Computed properties of Sb4TeSe3Br4 (P3m1)

Sb4TeSe3Br4 was built from SbTeBr (P3m1; itself a constructed crystal) by replacing 75% of the Te by Se in an ordered pattern.

Method
Structure relaxed by HSE06+D3 in the program VASP. Relaxed separately: r2SCAN+D3(BJ) (our DFT code) and the machine-learned potential MACE-MPA-0+D3(BJ).

Computing times, on virtual CPUs of a shared AMD EPYC server
Method | k-points | One run
HSE06+D3 (VASP) | 2×2×2 | not given
r2SCAN+D3(BJ) (our DFT code) | 4×4×4 | 66 s on 1 CPU
r2SCAN (VASP) | 4×4×4 | not given
SCAN+rVV10 (VASP) | 4×4×4 | not given
MACE-MPA-0+D3(BJ) | n/a | under 1 s on 1 CPU
One run is the wall time to compute the 12-atom cell from scratch, at fixed geometry with those k-points, plus any analysis of its bands, orbitals and charges, which differs between methods. Semilocal runs correct the energies, forces and stresses of HSE06+D3 (VASP) for a coarse k-mesh, and a single run's time leaves them out.

Spin-orbit coupling is left out of the properties listed below, though the crystal holds Sb and Te. The formation energy's elemental references include the Br2 molecule. HSE06+D3 (VASP): In tests on layered crystals, this functional mostly had a layer's own lattice within 1%, but put the layers 2 to 3% too far apart. The HSE06+D3 k-mesh is coarse, which can put its gap about 0.1 eV off.

Structure
The crystal is trigonal (P3m1). Its primitive cell in POSCAR format:
Sb4TeSe3Br4
1.0
0 0 6.5418
8.1456 0 0
-4.0728 7.0543 0
Br Sb Se Te
4 4 3 1
Direct
0.7244 0.3333 0.1667
0.7252 0.3144 0.6572
0.7252 0.8428 0.1856
0.7252 0.8428 0.6572
0.0171 0.0089 0.0044
0.9935 0 0.5
0.0171 0.4956 0.0044
0.0171 0.4956 0.4911
0.237 0.1714 0.3286
0.237 0.1714 0.8428
0.237 0.6572 0.3286
0.2817 0.6667 0.8333

Properties
Band gap (eV): HSE06+D3 gives 1.41, r2SCAN+D3(BJ) gives 1.08
Formation energy (eV/atom): r2SCAN+D3(BJ) gives −0.526, MACE-MPA-0+D3(BJ) gives −0.537
Volume per atom (Å³): HSE06+D3 gives 31.33, r2SCAN+D3(BJ) gives 30.94, MACE-MPA-0+D3(BJ) gives 31.49
Bulk modulus (GPa): HSE06+D3 gives 16, r2SCAN+D3(BJ) gives 21, MACE-MPA-0+D3(BJ) gives 21

In HSE06+D3 the gap is nearly direct in this ordered cell. rVV10 in our DFT code disagrees on the band gap, giving 0.71 eV. Local-orbital LDA in the program CP2K disagrees on the band gap, giving 0.72 eV.

Stability
At 0 K, rVV10 in our DFT code finds no imaginary vibration at the zone centre.